Relaxed surfaces of LiTi2O4 (P2/m)

Miller indices refer to the conventional cell with roughly a = 9.8 Å, b = 3.0 Å, c = 5.2 Å, beta = 103.0°. A slab's termination, or an adsorbate's site, needn't be the most stable one. Unless it was free, the lattice is the bulk crystal's, which may come from another functional.

A (31-1) slab (8 Li, 32 O and 16 Ti atoms), relaxed in r2SCAN+U with the first 28 atoms held:
56
Lattice="5.9905 0 0 -0.7734 11.6168 0 0 0 21.6598" pbc="T T F"
O 5.716 3.056 8.262
O 2.347 8.888 8.326
O 2.999 2.996 8.45
O -0.549 8.784 8.436
Ti 0.897 10.318 8.416
Li 4.496 1.442 8.517
Ti 4.334 4.516 8.453
Li 1.135 7.23 8.487
O -0.723 11.458 8.515
Ti 1.314 4.2 8.644
O 2.762 5.731 8.62
Ti 3.865 10.004 8.611
O -0.154 5.647 8.76
O 2.518 11.43 8.751
O 4.222 4.498 10.417
O 0.853 10.33 10.48
Ti 0.175 0.143 10.57
O 1.505 4.438 10.604
Ti 2.839 5.958 10.607
Li -0.359 8.672 10.641
O 3.947 10.226 10.59
O 4.546 1.283 10.67
Li 3.001 2.884 10.672
Ti -0.181 5.642 10.799
O 1.268 7.173 10.775
Ti 2.37 11.446 10.765
O 1.796 1.255 10.905
O 4.342 7.089 10.914
O 3.916 7.584 5.928
O 1.164 1.745 6.009
O 4.443 1.712 6.232
Li 5.982 0.065 6.345
Ti 2.405 8.773 6.311
O 0.697 9.99 6.343
Ti -0.166 2.998 6.413
Li 2.755 5.839 6.379
O 0.962 7.443 6.401
Ti 2.801 2.658 6.464
O 4.292 4.325 6.521
Ti -0.562 8.498 6.55
O 1.386 4.209 6.624
O 3.975 10.014 6.663
O 0.117 0.143 12.648
O 2.71 5.926 12.558
O 3.215 0.053 12.668
Ti 4.693 1.72 12.705
Ti 1.302 7.473 12.652
Ti 1.642 1.337 12.757
Li 1.621 4.224 12.796
O 0.005 5.956 12.76
Li 4.051 10.12 12.796
O 3.048 2.652 12.906
Ti 4.304 7.191 12.882
O -0.212 8.505 12.868
O 0.343 2.64 13.107
O 2.815 8.391 13.242

A (31-1) slab (8 Li, 32 O and 16 Ti atoms), relaxed in r2SCAN+U with the first 14 atoms held:
56
Lattice="5.9905 0 0 -0.7734 11.6168 0 0 0 21.6598" pbc="T T F"
O 3.916 7.584 5.923
O 1.164 1.745 6.005
O 4.443 1.712 6.227
Li 5.982 0.065 6.34
Ti 2.405 8.773 6.307
O 0.697 9.99 6.339
Ti -0.166 2.998 6.409
Li 2.755 5.839 6.374
O 0.962 7.443 6.396
Ti 2.801 2.658 6.46
O 4.292 4.325 6.516
Ti -0.562 8.498 6.545
O 1.386 4.209 6.62
O 3.975 10.014 6.658
O 5.748 3.027 8.257
O 2.315 8.927 8.316
Ti 4.295 4.53 8.408
O 5.404 8.773 8.444
Ti 0.869 10.327 8.385
O 3.014 3 8.469
Li 1.202 7.227 8.541
Ti 3.829 10.103 8.535
O -0.722 11.492 8.531
Li 4.455 1.488 8.572
Ti 1.356 4.251 8.602
O 2.815 5.761 8.62
O -0.149 5.639 8.801
O 2.507 11.476 8.757
O 4.225 4.439 10.448
Li 3.038 2.824 10.487
Li -0.489 8.676 10.538
O 0.821 10.349 10.484
Ti 0.129 0.122 10.622
O 1.495 4.414 10.582
O 3.902 10.209 10.599
O 4.546 1.296 10.701
Ti 2.9 5.845 10.696
O 1.32 7.2 10.721
O 1.763 1.33 10.826
Ti -0.183 5.628 10.812
Ti 2.379 11.385 10.808
O 4.341 7.088 10.852
O 2.709 5.936 12.577
Ti 1.302 7.542 12.559
O 3.163 0.1 12.65
O 0.102 0.18 12.673
Ti 1.61 1.42 12.67
Ti 4.653 1.764 12.715
O 0.012 6.025 12.744
Li 1.62 4.228 12.844
Ti 4.313 7.246 12.833
O -0.218 8.574 12.798
Li 4.238 10.103 12.829
O 0.291 2.709 13.037
O 3.008 2.687 12.965
O 2.827 8.435 13.162

A (31-1) slab with H added as an adsorbate (1 H, 8 Li, 32 O and 16 Ti atoms, net moment 1 μB), relaxed in r2SCAN+U with the first 14 atoms held:
57
Lattice="5.9905 0 0 -0.7734 11.6168 0 0 0 21.6598" pbc="T T F"
O 2.815 8.391 5.923
O 0.343 2.64 6.058
O 3.048 2.652 6.259
Ti 4.304 7.191 6.283
O -0.212 8.505 6.296
Ti 1.642 1.337 6.408
Li 1.621 4.224 6.368
O 0.005 5.956 6.405
Li 4.051 10.12 6.369
O 0.117 0.143 6.516
O 3.215 0.053 6.496
Ti 4.693 1.72 6.459
Ti 1.302 7.473 6.513
O 2.71 5.926 6.606
O 1.775 1.29 8.266
Ti -0.191 5.615 8.322
O 4.345 7.076 8.279
O 1.275 7.221 8.391
Ti 2.42 11.376 8.354
O 4.577 1.257 8.466
Li 2.93 2.934 8.492
O 1.478 4.397 8.504
Ti 2.869 5.856 8.536
Li -0.415 8.653 8.462
O 3.932 10.201 8.489
Ti 0.165 0.08 8.555
O 4.198 4.461 8.704
O 0.863 10.312 8.696
Li 4.343 1.564 10.44
O -0.121 5.639 10.4
O 2.468 11.503 10.404
Ti 1.311 4.224 10.542
O 2.684 5.788 10.534
Li 1.169 7.238 10.453
Ti 3.998 10.124 10.564
O 2.888 3.02 10.707
O -0.414 8.75 10.744
O -0.641 11.498 10.664
O 5.704 2.952 10.814
Ti 4.316 4.53 10.752
Ti 1.014 10.339 10.76
O 2.429 8.831 10.854
Ti -0.154 2.976 12.645
O 1.273 4.227 12.624
Ti 5.423 8.481 12.572
Ti 2.719 2.711 12.69
Li 2.37 5.942 12.688
Ti 2.454 8.808 12.685
O 4.018 10.023 12.689
O 4.228 4.034 12.819
O 0.836 10.008 12.777
Li -0.368 11.599 12.803
H 4.263 0.509 12.898
O 4.367 1.471 12.92
O 1.017 7.496 12.869
O 3.865 7.535 13.019
O 1.176 1.699 13.163

A (31-1) slab with H added as an adsorbate (1 H, 8 Li, 32 O and 16 Ti atoms, net moment 1 μB), relaxed in r2SCAN+U with the first 14 atoms held:
57
Lattice="5.9905 0 0 -0.7734 11.6168 0 0 0 21.6598" pbc="T T F"
O 2.815 8.391 5.923
O 0.343 2.64 6.058
O 3.048 2.652 6.259
Ti 4.304 7.191 6.283
O -0.212 8.505 6.296
Ti 1.642 1.337 6.408
Li 1.621 4.224 6.368
O 0.005 5.956 6.405
Li 4.051 10.12 6.369
O 0.117 0.143 6.516
O 3.215 0.053 6.496
Ti 4.693 1.72 6.459
Ti 1.302 7.473 6.513
O 2.71 5.926 6.606
O 1.786 1.303 8.276
Ti -0.17 5.609 8.329
O 4.337 7.064 8.277
O 1.289 7.215 8.388
Ti 2.412 11.406 8.37
Ti 0.17 0.089 8.542
O 4.591 1.284 8.466
Li 2.924 2.95 8.461
O 1.469 4.37 8.511
Ti 2.874 5.842 8.513
Li -0.453 8.617 8.54
O 3.921 10.214 8.581
O 4.194 4.435 8.678
O 0.868 10.339 8.682
O -0.127 5.7 10.347
Li 4.475 1.652 10.435
O 2.553 11.497 10.427
Li 1.216 7.23 10.471
Ti 1.271 4.179 10.553
O 2.62 5.699 10.56
O -0.644 11.473 10.646
Ti 4.329 4.644 10.72
O -0.549 8.761 10.676
Ti 3.885 10.154 10.657
Ti 0.93 10.292 10.746
O 2.947 2.944 10.855
O 2.376 8.923 10.851
O 5.709 3.108 10.973
Ti -0.523 8.436 12.53
O 4.05 10.008 12.548
Ti 2.644 2.664 12.684
Li 2.261 5.897 12.658
O 1.463 4.154 12.796
O 4.339 4.612 12.79
O 0.98 7.377 12.76
Ti 2.447 8.728 12.838
O 0.751 9.923 12.817
Li -0.483 11.519 12.872
Ti 5.773 2.997 12.962
O 1.232 1.607 13.056
H 4.454 5.477 13.215
O 3.951 7.515 13.16
O 4.217 1.996 13.363

A (31-1) slab with H added as an adsorbate (1 H, 8 Li, 32 O and 16 Ti atoms, net moment 1 μB), relaxed in r2SCAN+U with the first 14 atoms held:
57
Lattice="5.9905 0 0 -0.7734 11.6168 0 0 0 21.6598" pbc="T T F"
O 3.916 7.584 5.923
O 1.164 1.745 6.005
O 4.443 1.712 6.227
Li 5.982 0.065 6.34
Ti 2.405 8.773 6.307
O 0.697 9.99 6.339
Ti -0.166 2.998 6.409
Li 2.755 5.839 6.374
O 0.962 7.443 6.396
Ti 2.801 2.658 6.46
O 4.292 4.325 6.516
Ti -0.562 8.498 6.545
O 1.386 4.209 6.62
O 3.975 10.014 6.658
O 5.734 3.027 8.253
O 2.331 8.906 8.333
Ti 4.266 4.544 8.393
Li 1.135 7.236 8.449
O -0.56 8.747 8.432
Ti 0.878 10.318 8.383
Li 4.506 1.45 8.525
O 2.991 3.016 8.483
O -0.685 11.513 8.534
Ti 1.322 4.264 8.576
O 2.784 5.758 8.562
Ti 3.821 10.101 8.564
O 2.535 11.485 8.702
O -0.186 5.651 8.752
Li 3.015 2.768 10.45
O 4.245 4.459 10.474
Li -0.418 8.746 10.496
O 0.888 10.278 10.491
Ti 0.24 0.137 10.594
O 1.416 4.452 10.614
Ti 2.753 5.862 10.631
O 4.089 10.236 10.577
O 4.59 1.401 10.724
Ti -0.28 5.617 10.765
O 1.165 7.216 10.81
Ti 2.379 11.386 10.758
O 1.754 1.305 10.878
O 4.299 7.149 10.908
Ti 4.82 1.549 12.571
Ti 1.297 7.474 12.633
O 0.097 0.119 12.675
O 2.708 5.946 12.729
Ti 4.29 7.166 12.743
O 3.368 0.278 12.831
Li 1.082 4.368 12.834
O -0.101 5.947 12.825
Li 4.228 10.045 12.758
Ti 1.717 1.394 12.856
O -0.288 8.463 12.946
O 3.291 2.826 13.035
H 3.446 3.779 13.05
O 0.272 2.65 13.135
O 2.865 8.42 13.092

A (31-1) slab with H added as an adsorbate (1 H, 8 Li, 32 O and 16 Ti atoms, net moment 1 μB), relaxed in r2SCAN+U with the first 14 atoms held:
57
Lattice="5.9905 0 0 -0.7734 11.6168 0 0 0 21.6598" pbc="T T F"
O 3.916 7.584 5.923
O 1.164 1.745 6.005
O 4.443 1.712 6.227
Li 5.982 0.065 6.34
Ti 2.405 8.773 6.307
O 0.697 9.99 6.339
Ti -0.166 2.998 6.409
Li 2.755 5.839 6.374
O 0.962 7.443 6.396
Ti 2.801 2.658 6.46
O 4.292 4.325 6.516
Ti -0.562 8.498 6.545
O 1.386 4.209 6.62
O 3.975 10.014 6.658
O 5.735 3.026 8.253
O 2.329 8.907 8.332
Ti 4.267 4.546 8.395
Li 1.14 7.228 8.446
O -0.56 8.746 8.432
Ti 0.88 10.317 8.381
Li 4.516 1.452 8.529
O 2.991 3.018 8.484
O -0.684 11.513 8.537
Ti 1.324 4.264 8.575
O 2.785 5.762 8.564
Ti 3.82 10.1 8.565
O -0.182 5.651 8.748
O 2.53 11.492 8.696
Li 3.01 2.765 10.449
O 4.247 4.459 10.473
Li -0.424 8.735 10.495
O 0.883 10.271 10.487
Ti 0.242 0.126 10.598
O 1.421 4.45 10.613
Ti 2.755 5.864 10.635
O 4.081 10.237 10.575
O 4.595 1.398 10.728
Ti 2.381 11.379 10.737
Ti -0.275 5.612 10.769
O 1.165 7.212 10.819
O 1.761 1.291 10.875
O 4.302 7.148 10.922
Ti 4.832 1.534 12.573
Ti 1.301 7.455 12.645
O 0.1 0.101 12.672
O 2.718 5.935 12.739
O 3.378 0.241 12.823
Li 1.066 4.356 12.843
O -0.099 5.932 12.831
Ti 4.296 7.17 12.754
Li 4.117 10.089 12.786
Ti 1.731 1.366 12.857
O -0.273 8.443 12.973
O 0.284 2.629 13.135
O 3.306 2.793 13.062
H 3.454 3.747 13.07
O 2.871 8.416 13.1

A (31-1) slab with H added as an adsorbate (1 H, 8 Li, 32 O and 16 Ti atoms, net moment 1 μB), relaxed in r2SCAN+U with the first 14 atoms held:
57
Lattice="5.9905 0 0 -0.7734 11.6168 0 0 0 21.6598" pbc="T T F"
O 3.916 7.584 5.923
O 1.164 1.745 6.005
O 4.443 1.712 6.227
Li 5.982 0.065 6.34
Ti 2.405 8.773 6.307
O 0.697 9.99 6.339
Ti -0.166 2.998 6.409
Li 2.755 5.839 6.374
O 0.962 7.443 6.396
Ti 2.801 2.658 6.46
O 4.292 4.325 6.516
Ti -0.562 8.498 6.545
O 1.386 4.209 6.62
O 3.975 10.014 6.658
O 5.736 3.023 8.253
O 2.324 8.908 8.332
Ti 4.276 4.553 8.39
Li 1.137 7.232 8.434
O -0.555 8.744 8.432
Ti 0.892 10.321 8.368
Li 4.493 1.442 8.507
O 3.002 3.015 8.484
O -0.7 11.501 8.528
Ti 1.331 4.25 8.584
O 2.787 5.758 8.552
Ti 3.828 10.101 8.579
O -0.177 5.65 8.747
O 2.529 11.479 8.726
Li 3.163 2.785 10.467
O 4.252 4.467 10.47
Li -0.418 8.724 10.468
O 0.849 10.345 10.497
Ti 0.201 0.118 10.596
O 1.42 4.475 10.613
Ti 2.753 5.881 10.618
O 4.038 10.172 10.572
O 4.61 1.313 10.747
Ti -0.272 5.62 10.771
O 1.158 7.226 10.815
Ti 2.411 11.427 10.795
O 1.787 1.406 10.855
O 4.305 7.145 10.918
Ti 1.296 7.464 12.643
O 0.229 0.139 12.681
Ti 1.655 1.391 12.681
Ti 4.764 1.651 12.734
O 2.713 5.925 12.725
Li 4.383 10.024 12.746
O -0.092 5.944 12.832
Ti 4.284 7.152 12.752
O 3.254 0.331 12.867
H 3.238 3.854 12.928
Li 1.109 4.379 12.865
O 3.12 2.894 12.951
O -0.284 8.458 12.958
O 2.866 8.401 13.103
O 0.32 2.673 13.181

A (31-1) slab with H added as an adsorbate (1 H, 8 Li, 32 O and 16 Ti atoms, net moment 1 μB), relaxed in r2SCAN+U with the first 14 atoms held:
57
Lattice="5.9905 0 0 -0.7734 11.6168 0 0 0 21.6598" pbc="T T F"
O 3.916 7.584 5.923
O 1.164 1.745 6.005
O 4.443 1.712 6.227
Li 5.982 0.065 6.34
Ti 2.405 8.773 6.307
O 0.697 9.99 6.339
Ti -0.166 2.998 6.409
Li 2.755 5.839 6.374
O 0.962 7.443 6.396
Ti 2.801 2.658 6.46
O 4.292 4.325 6.516
Ti -0.562 8.498 6.545
O 1.386 4.209 6.62
O 3.975 10.014 6.658
O 5.749 3.034 8.259
O 2.319 8.917 8.315
Ti 4.286 4.523 8.408
O 5.401 8.771 8.439
Ti 0.859 10.323 8.392
O 3.009 3.005 8.477
Li 1.192 7.239 8.538
Ti 3.806 10.1 8.527
O -0.727 11.515 8.508
Li 4.5 1.49 8.602
Ti 1.355 4.255 8.602
O 2.811 5.764 8.627
O 2.5 11.5 8.717
O -0.151 5.642 8.799
O 4.223 4.451 10.449
Li 3.006 2.83 10.529
Li -0.514 8.731 10.544
O 0.882 10.291 10.464
Ti 0.166 0.099 10.563
O 1.488 4.424 10.598
O 3.944 10.256 10.551
O 4.536 1.326 10.722
Ti 2.906 5.852 10.695
O 1.322 7.198 10.723
Ti 2.331 11.501 10.736
O 1.717 1.263 10.838
Ti -0.191 5.645 10.794
O 4.342 7.109 10.866
O 3.248 0.067 12.638
O 2.718 5.951 12.583
Ti 1.303 7.519 12.557
Ti 4.633 1.736 12.719
O 0.012 6.02 12.741
O -0.638 11.574 12.692
Li 1.544 4.263 12.817
Ti 4.324 7.273 12.845
O -0.186 8.58 12.843
Li 3.574 10.142 12.806
Ti 1.7 1.471 12.859
O 3.087 2.741 12.968
H -0.25 10.72 12.954
O 0.254 2.614 13.163
O 2.81 8.437 13.193

A (31-1) slab with H added as an adsorbate (1 H, 8 Li, 32 O and 16 Ti atoms, net moment 1 μB), relaxed in r2SCAN+U with the first 14 atoms held:
57
Lattice="5.9905 0 0 -0.7734 11.6168 0 0 0 21.6598" pbc="T T F"
O 2.815 8.391 5.923
O 0.343 2.64 6.058
O 3.048 2.652 6.259
Ti 4.304 7.191 6.283
O -0.212 8.505 6.296
Ti 1.642 1.337 6.408
Li 1.621 4.224 6.368
O 0.005 5.956 6.405
Li 4.051 10.12 6.369
O 0.117 0.143 6.516
O 3.215 0.053 6.496
Ti 4.693 1.72 6.459
Ti 1.302 7.473 6.513
O 2.71 5.926 6.606
O 1.789 1.295 8.274
Ti -0.189 5.611 8.349
O 4.337 7.079 8.278
O 1.286 7.214 8.394
Ti 2.418 11.391 8.357
Ti 0.173 0.1 8.54
O 4.58 1.279 8.468
Li 2.971 2.918 8.521
O 1.49 4.395 8.49
Ti 2.881 5.859 8.508
Li -0.441 8.642 8.505
O 3.93 10.206 8.569
O 4.2 4.459 8.714
O 0.869 10.326 8.666
O -0.164 5.659 10.395
O 2.544 11.471 10.415
Li 4.392 1.547 10.473
Ti 1.302 4.226 10.482
O 2.638 5.736 10.548
Li 1.21 7.224 10.514
O -0.634 11.462 10.619
O 2.937 2.956 10.715
O -0.553 8.763 10.711
Ti 3.893 10.129 10.654
Ti 0.926 10.28 10.722
O 5.769 2.955 10.846
Ti 4.32 4.521 10.78
O 2.388 8.914 10.87
O 4.026 10.111 12.549
Ti 2.696 2.675 12.62
O 1.262 4.189 12.614
Ti -0.506 8.46 12.576
Ti -0.152 2.953 12.692
Li 2.279 5.877 12.692
H 4.259 0.479 12.822
O 4.23 4.007 12.832
O 0.986 7.402 12.784
O 0.764 9.954 12.83
O 4.342 1.444 12.851
Ti 2.454 8.756 12.855
Li -0.333 11.564 12.918
O 3.957 7.619 13.215
O 1.146 1.691 13.264

A (31-1) slab with H added as an adsorbate (1 H, 8 Li, 32 O and 16 Ti atoms, net moment 1 μB), relaxed in r2SCAN+U with the first 14 atoms held:
57
Lattice="5.9905 0 0 -0.7734 11.6168 0 0 0 21.6598" pbc="T T F"
O 2.815 8.391 5.923
O 0.343 2.64 6.058
O 3.048 2.652 6.259
Ti 4.304 7.191 6.283
O -0.212 8.505 6.296
Ti 1.642 1.337 6.408
Li 1.621 4.224 6.368
O 0.005 5.956 6.405
Li 4.051 10.12 6.369
O 0.117 0.143 6.516
O 3.215 0.053 6.496
Ti 4.693 1.72 6.459
Ti 1.302 7.473 6.513
O 2.71 5.926 6.606
O 1.775 1.286 8.268
Ti -0.186 5.623 8.348
O 4.332 7.079 8.275
O 1.292 7.206 8.399
Ti 2.423 11.38 8.361
O 4.583 1.254 8.47
O 1.474 4.406 8.489
Ti 2.863 5.845 8.492
Li -0.436 8.67 8.465
O 3.936 10.196 8.491
Ti 0.167 0.074 8.554
Li 2.943 2.903 8.558
O 4.212 4.455 8.72
O 0.865 10.307 8.696
O -0.189 5.658 10.39
O 2.47 11.493 10.404
Li 4.412 1.564 10.498
Ti 1.272 4.18 10.533
O 2.715 5.69 10.542
Li 1.142 7.232 10.486
O 2.948 3.007 10.649
Ti 3.997 10.121 10.568
O -0.415 8.743 10.741
O -0.641 11.496 10.666
O 5.696 3.059 10.807
Ti 4.298 4.507 10.764
O 2.428 8.814 10.848
Ti 1.018 10.329 10.76
Ti 2.632 2.744 12.627
O 1.4 4.229 12.619
Ti -0.564 8.473 12.572
O 4.227 4.216 12.653
Ti 2.456 8.791 12.683
O 4.016 10.014 12.683
Ti 5.787 2.975 12.825
Li 2.475 5.885 12.757
O 0.835 10 12.769
Li -0.388 11.608 12.767
O 4.213 1.518 12.901
O 1.017 7.483 12.86
H 4.091 0.573 13.047
O 3.869 7.528 13.032
O 1.126 1.691 13.218

A (31-1) slab with H added as an adsorbate (1 H, 8 Li, 32 O and 16 Ti atoms, net moment 1 μB), relaxed in r2SCAN+U with the first 14 atoms held:
57
Lattice="5.9905 0 0 -0.7734 11.6168 0 0 0 21.6598" pbc="T T F"
O 2.815 8.391 5.923
O 0.343 2.64 6.058
O 3.048 2.652 6.259
Ti 4.304 7.191 6.283
O -0.212 8.505 6.296
Ti 1.642 1.337 6.408
Li 1.621 4.224 6.368
O 0.005 5.956 6.405
Li 4.051 10.12 6.369
O 0.117 0.143 6.516
O 3.215 0.053 6.496
Ti 4.693 1.72 6.459
Ti 1.302 7.473 6.513
O 2.71 5.926 6.606
O 1.786 1.292 8.271
Ti -0.195 5.633 8.343
O 4.338 7.086 8.275
O 1.291 7.21 8.398
Ti 2.415 11.391 8.363
Ti 0.168 0.098 8.542
O 4.577 1.272 8.463
Ti 2.876 5.873 8.516
Li -0.451 8.655 8.542
Li 2.931 2.89 8.569
O 1.469 4.421 8.555
O 3.927 10.205 8.573
O 4.198 4.442 8.715
O 0.863 10.327 8.67
O -0.177 5.651 10.369
O 2.541 11.48 10.419
Li 4.415 1.565 10.457
O 2.772 5.745 10.529
O 2.939 2.945 10.642
Ti 1.301 4.237 10.566
Li 1.233 7.203 10.572
O -0.64 11.464 10.63
Ti 4.319 4.469 10.715
O -0.567 8.763 10.7
Ti 3.882 10.137 10.665
Ti 0.916 10.281 10.732
O 5.69 3.025 10.818
O 2.374 8.918 10.856
O 1.368 4.251 12.52
O 4.012 10.082 12.548
Ti 2.704 2.705 12.59
O 4.167 4.147 12.649
Ti -0.513 8.439 12.559
Li 2.572 5.827 12.725
O 0.986 7.392 12.744
H 4.208 0.498 12.772
Ti -0.176 2.905 12.768
Ti 2.44 8.728 12.845
O 0.749 9.938 12.834
O 4.3 1.448 12.934
Li -0.303 11.566 12.969
O 3.942 7.577 13.189
O 1.216 1.699 13.251

A (31-1) slab with H added as an adsorbate (1 H, 8 Li, 32 O and 16 Ti atoms, net moment 1 μB), relaxed in r2SCAN+U with the first 14 atoms held:
57
Lattice="5.9905 0 0 -0.7734 11.6168 0 0 0 21.6598" pbc="T T F"
O 2.815 8.391 5.923
O 0.343 2.64 6.058
O 3.048 2.652 6.259
Ti 4.304 7.191 6.283
O -0.212 8.505 6.296
Ti 1.642 1.337 6.408
Li 1.621 4.224 6.368
O 0.005 5.956 6.405
Li 4.051 10.12 6.369
O 0.117 0.143 6.516
O 3.215 0.053 6.496
Ti 4.693 1.72 6.459
Ti 1.302 7.473 6.513
O 2.71 5.926 6.606
O 1.776 1.286 8.268
Ti -0.191 5.631 8.345
O 4.342 7.088 8.276
O 1.293 7.216 8.396
Ti 2.421 11.404 8.354
O 4.566 1.277 8.463
Ti 2.879 5.875 8.515
Li -0.409 8.635 8.538
Ti 0.162 0.085 8.559
Li 2.939 2.889 8.574
O 1.477 4.422 8.552
O 3.927 10.205 8.569
O 4.204 4.446 8.712
O 0.872 10.32 8.695
O -0.175 5.653 10.37
O 2.496 11.474 10.419
Li 4.465 1.543 10.458
O 2.772 5.748 10.527
O 2.949 2.944 10.634
Ti 1.311 4.233 10.56
Li 1.26 7.222 10.557
O -0.718 11.53 10.628
Ti 4.321 4.466 10.718
O -0.53 8.793 10.703
Ti 3.919 10.118 10.651
Ti 0.957 10.319 10.734
O 5.7 3.033 10.82
O 2.423 8.894 10.853
O 1.371 4.239 12.53
Ti 2.701 2.697 12.579
O 4.167 4.134 12.648
Ti -0.518 8.432 12.568
O 4.029 10.085 12.558
Li 2.538 5.827 12.724
H 4.191 0.495 12.827
Ti -0.175 2.902 12.771
O 0.969 7.394 12.769
Ti 2.453 8.739 12.814
O 0.763 9.948 12.758
Li -0.365 11.585 12.817
O 4.304 1.447 12.959
O 1.221 1.67 13.198
O 3.94 7.559 13.164

A (31-1) slab with H added as an adsorbate (1 H, 8 Li, 32 O and 16 Ti atoms, net moment 1 μB), relaxed in r2SCAN+U with the first 14 atoms held:
57
Lattice="5.9905 0 0 -0.7734 11.6168 0 0 0 21.6598" pbc="T T F"
O 3.916 7.584 5.923
O 1.164 1.745 6.005
O 4.443 1.712 6.227
Li 5.982 0.065 6.34
Ti 2.405 8.773 6.307
O 0.697 9.99 6.339
Ti -0.166 2.998 6.409
Li 2.755 5.839 6.374
O 0.962 7.443 6.396
Ti 2.801 2.658 6.46
O 4.292 4.325 6.516
Ti -0.562 8.498 6.545
O 1.386 4.209 6.62
O 3.975 10.014 6.658
O 5.747 3.026 8.26
O 2.299 8.926 8.327
Ti 4.301 4.524 8.407
O -0.573 8.754 8.43
Ti 0.849 10.333 8.362
Li 4.464 1.448 8.488
O 3.016 3.001 8.471
Li 1.167 7.253 8.506
O -0.733 11.52 8.521
Ti 1.356 4.243 8.61
O 2.816 5.754 8.631
Ti 3.801 10.106 8.563
O 2.494 11.492 8.672
O -0.15 5.633 8.802
Li -0.503 8.693 10.439
Li 3.09 2.778 10.473
O 4.23 4.441 10.452
O 0.753 10.348 10.483
Ti 0.127 0.138 10.597
O 1.492 4.433 10.601
O 3.986 10.179 10.556
Ti 2.9 5.856 10.671
O 1.316 7.209 10.717
Ti 2.348 11.388 10.715
O 4.508 1.284 10.8
Ti -0.188 5.641 10.809
O 1.726 1.384 10.854
O 4.347 7.096 10.855
Ti 1.315 7.553 12.544
O 2.71 5.973 12.588
Li 4.505 10.047 12.635
O 0.076 0.205 12.712
Ti 1.554 1.469 12.674
O 0.015 6.037 12.743
Ti 4.669 1.748 12.792
Li 1.591 4.293 12.825
Ti 4.312 7.264 12.834
O -0.203 8.583 12.836
O 2.274 11.597 12.859
O 3.015 2.625 13.03
O 0.275 2.751 13.053
O 2.824 8.501 13.132
H 2.151 10.751 13.313

A (31-1) slab with H added as an adsorbate (1 H, 8 Li, 32 O and 16 Ti atoms, net moment 1 μB), relaxed in r2SCAN+U with the first 14 atoms held:
57
Lattice="5.9905 0 0 -0.7734 11.6168 0 0 0 21.6598" pbc="T T F"
O 2.815 8.391 5.923
O 0.343 2.64 6.058
O 3.048 2.652 6.259
Ti 4.304 7.191 6.283
O -0.212 8.505 6.296
Ti 1.642 1.337 6.408
Li 1.621 4.224 6.368
O 0.005 5.956 6.405
Li 4.051 10.12 6.369
O 0.117 0.143 6.516
O 3.215 0.053 6.496
Ti 4.693 1.72 6.459
Ti 1.302 7.473 6.513
O 2.71 5.926 6.606
O 1.775 1.289 8.271
Ti -0.18 5.621 8.332
O 4.34 7.076 8.282
O 1.278 7.22 8.391
Ti 2.42 11.4 8.353
O 4.579 1.264 8.464
Li 2.939 2.923 8.531
O 1.457 4.397 8.503
Ti 2.878 5.849 8.523
Li -0.393 8.61 8.529
Ti 0.172 0.067 8.558
O 3.933 10.214 8.556
O 4.204 4.452 8.695
O 0.873 10.332 8.656
O -0.16 5.691 10.393
O 2.511 11.452 10.41
Li 4.514 1.545 10.484
Ti 1.28 4.205 10.54
O 2.64 5.715 10.532
Li 1.186 7.182 10.528
Ti 4.011 10.131 10.614
O -0.682 11.551 10.644
O 2.914 2.934 10.707
Ti 4.352 4.56 10.738
O -0.491 8.887 10.661
Ti 0.975 10.305 10.73
O 5.752 3.04 10.847
O 2.449 8.828 10.814
Ti 2.682 2.801 12.553
O 1.415 4.222 12.644
O 3.961 10.049 12.551
Ti 5.422 8.389 12.674
Ti 2.42 8.752 12.657
Ti 5.791 2.949 12.823
O 4.142 4.064 12.806
Li 2.475 5.92 12.761
O 1.071 7.415 12.75
O 0.905 9.999 12.765
Li -0.268 11.579 12.801
H 4.068 0.555 13.009
O 4.21 1.509 12.957
O 1.251 1.699 13.124
O 3.781 7.543 13.161

A (31-1) slab (8 Li, 32 O and 16 Ti atoms), relaxed in r2SCAN+U with the first 14 atoms held:
56
Lattice="5.9905 0 0 -0.7734 11.6168 0 0 0 21.6598" pbc="T T F"
O 2.815 8.391 5.923
O 0.343 2.64 6.058
O 3.048 2.652 6.259
Ti 4.304 7.191 6.283
O -0.212 8.505 6.296
Ti 1.642 1.337 6.408
Li 1.621 4.224 6.368
O 0.005 5.956 6.405
Li 4.051 10.12 6.369
O 0.117 0.143 6.516
O 3.215 0.053 6.496
Ti 4.693 1.72 6.459
Ti 1.302 7.473 6.513
O 2.71 5.926 6.606
O 1.766 1.295 8.267
Ti -0.176 5.608 8.338
O 4.348 7.078 8.278
O 1.294 7.208 8.39
Ti 2.402 11.375 8.374
Ti 0.153 0.075 8.547
O 4.571 1.266 8.472
Li 2.991 2.882 8.519
O 1.495 4.404 8.504
Ti 2.89 5.857 8.494
Li -0.415 8.668 8.499
O 3.915 10.197 8.482
O 4.217 4.459 8.74
O 0.84 10.318 8.722
O -0.136 5.701 10.396
O 2.44 11.508 10.4
Li 4.488 1.464 10.523
Ti 1.35 4.273 10.519
O 2.672 5.744 10.532
Li 1.162 7.265 10.475
Ti 3.951 10.104 10.557
O -0.443 8.751 10.727
O -0.723 11.521 10.674
O 2.939 2.928 10.755
O 5.778 3.032 10.841
Ti 4.368 4.587 10.781
O 2.381 8.839 10.85
Ti 0.965 10.38 10.821
Ti 2.838 2.655 12.582
O 1.407 4.168 12.627
Ti 5.414 8.427 12.552
Ti -0.153 2.989 12.675
Ti 2.433 8.774 12.68
O 3.998 9.945 12.669
Li 5.84 0.104 12.771
O 4.407 1.635 12.823
O 4.202 4.139 12.789
Li 2.466 5.912 12.759
O 1.005 7.423 12.821
O 0.799 9.921 12.793
O 3.841 7.473 12.999
O 1.257 1.717 13.057
